Relaxed surfaces of V3Ru4Si (R-3m)

Miller indices refer to the conventional cell with roughly a = 4.2 Å, c = 20.9 Å. A slab's termination, or an adsorbate's site, needn't be the most stable one. Unless it was free, the lattice is the bulk crystal's, which may come from another functional.

A (11-20) slab (20 Ru, 5 Si and 15 V atoms, net moment 1.5 μB), relaxed in RPBE:
40
Lattice="7.3211 0 0 2.4404 6.9915 0 0 0 23.0137" pbc="T T F"
V 0 0 7.206
V 2.485 1.819 7.24
V 7.277 5.173 7.24
Si 4.881 3.496 7.257
Ru 4.898 0.899 7.361
Ru 7.325 2.611 7.428
Ru 2.436 4.381 7.428
Ru 4.864 6.092 7.361
V 3.661 0 9.277
V 6.077 1.728 9.338
V 3.685 5.263 9.338
Ru 1.227 0.903 9.361
Si 1.22 3.496 9.403
Ru 8.534 6.088 9.361
Ru 3.65 2.641 9.455
Ru 6.111 4.35 9.455
V 0 0 11.507
Ru 4.881 0.883 11.507
V 2.426 1.713 11.507
Ru 7.332 2.626 11.507
Si 4.881 3.496 11.507
Ru 2.43 4.366 11.507
V 7.335 5.279 11.507
Ru 4.881 6.109 11.507
Ru 3.65 2.641 13.559
Si 1.22 3.496 13.611
Ru 6.111 4.35 13.559
V 3.661 0 13.737
Ru 1.227 0.903 13.653
V 6.077 1.728 13.675
V 3.685 5.263 13.675
Ru 8.534 6.088 13.653
Ru 7.325 2.611 15.586
Ru 2.436 4.381 15.586
Ru 4.898 0.899 15.653
Ru 4.864 6.092 15.653
V 0 0 15.807
V 2.485 1.819 15.774
Si 4.881 3.496 15.756
V 7.277 5.173 15.774

A (11-20) slab with CO added as an adsorbate (1 C, 1 O, 20 Ru, 5 Si and 15 V atoms, net moment 0.7 μB), relaxed in RPBE with the first 24 atoms held:
42
Lattice="7.3211 0 0 2.4404 6.9915 0 0 0 23.0137" pbc="T T F"
V 0 0 5.956
V 2.485 1.819 5.99
Si 4.881 3.496 6.007
V 7.277 5.173 5.99
Ru 4.898 0.899 6.111
Ru 4.864 6.092 6.111
Ru 7.325 2.611 6.178
Ru 2.436 4.381 6.178
V 3.661 0 8.027
Ru 1.227 0.903 8.111
V 6.077 1.728 8.088
V 3.685 5.263 8.088
Ru 8.534 6.088 8.111
Ru 3.65 2.641 8.205
Si 1.22 3.496 8.153
Ru 6.111 4.35 8.205
V 0 0 10.257
Ru 4.881 0.883 10.257
V 2.426 1.713 10.257
Ru 7.332 2.626 10.257
Si 4.881 3.496 10.257
Ru 2.43 4.366 10.257
V 7.335 5.279 10.257
Ru 4.881 6.109 10.257
Ru 3.649 2.636 12.325
Ru 6.093 4.355 12.266
Ru 1.224 0.897 12.377
V 6.098 1.723 12.417
Si 8.511 3.502 12.358
V 3.671 5.264 12.433
Ru 8.541 6.098 12.404
V 6.104 6.973 12.489
Ru 7.29 2.572 14.325
Ru 2.397 4.29 14.329
Ru 4.779 0.925 14.384
Ru 4.794 6.1 14.373
V 2.483 1.835 14.523
Si 4.913 3.53 14.492
V 7.337 5.225 14.6
V 0.054 0.07 14.784
C 8.441 5.972 15.946
O 9.302 6.604 16.647

A (11-20) slab with CO added as an adsorbate (1 C, 1 O, 20 Ru, 5 Si and 15 V atoms, net moment 1.6 μB), relaxed in RPBE with the first 24 atoms held:
42
Lattice="7.3211 0 0 2.4404 6.9915 0 0 0 23.0137" pbc="T T F"
V 0 0 5.956
V 2.485 1.819 5.99
Si 4.881 3.496 6.007
V 7.277 5.173 5.99
Ru 4.898 0.899 6.111
Ru 4.864 6.092 6.111
Ru 7.325 2.611 6.178
Ru 2.436 4.381 6.178
V 3.661 0 8.027
Ru 1.227 0.903 8.111
V 6.077 1.728 8.088
V 3.685 5.263 8.088
Ru 8.534 6.088 8.111
Ru 3.65 2.641 8.205
Si 1.22 3.496 8.153
Ru 6.111 4.35 8.205
V 0 0 10.257
Ru 4.881 0.883 10.257
V 2.426 1.713 10.257
Ru 7.332 2.626 10.257
Si 4.881 3.496 10.257
Ru 2.43 4.366 10.257
V 7.335 5.279 10.257
Ru 4.881 6.109 10.257
Ru 3.633 2.671 12.325
Ru 6.128 4.341 12.311
Ru 1.233 0.914 12.405
V 6.071 1.707 12.407
Si 1.22 3.488 12.37
V 3.701 5.276 12.409
Ru 8.578 6.027 12.411
V 6.115 6.989 12.466
Ru 7.308 2.567 14.335
Ru 4.902 0.882 14.388
Ru 4.885 6.078 14.404
V 0.02 0.041 14.54
V 2.489 1.733 14.533
Si 4.901 3.477 14.472
Ru 2.428 4.289 14.502
V 7.235 5.198 14.525
C 2.093 4.359 16.372
O 1.925 4.396 17.528
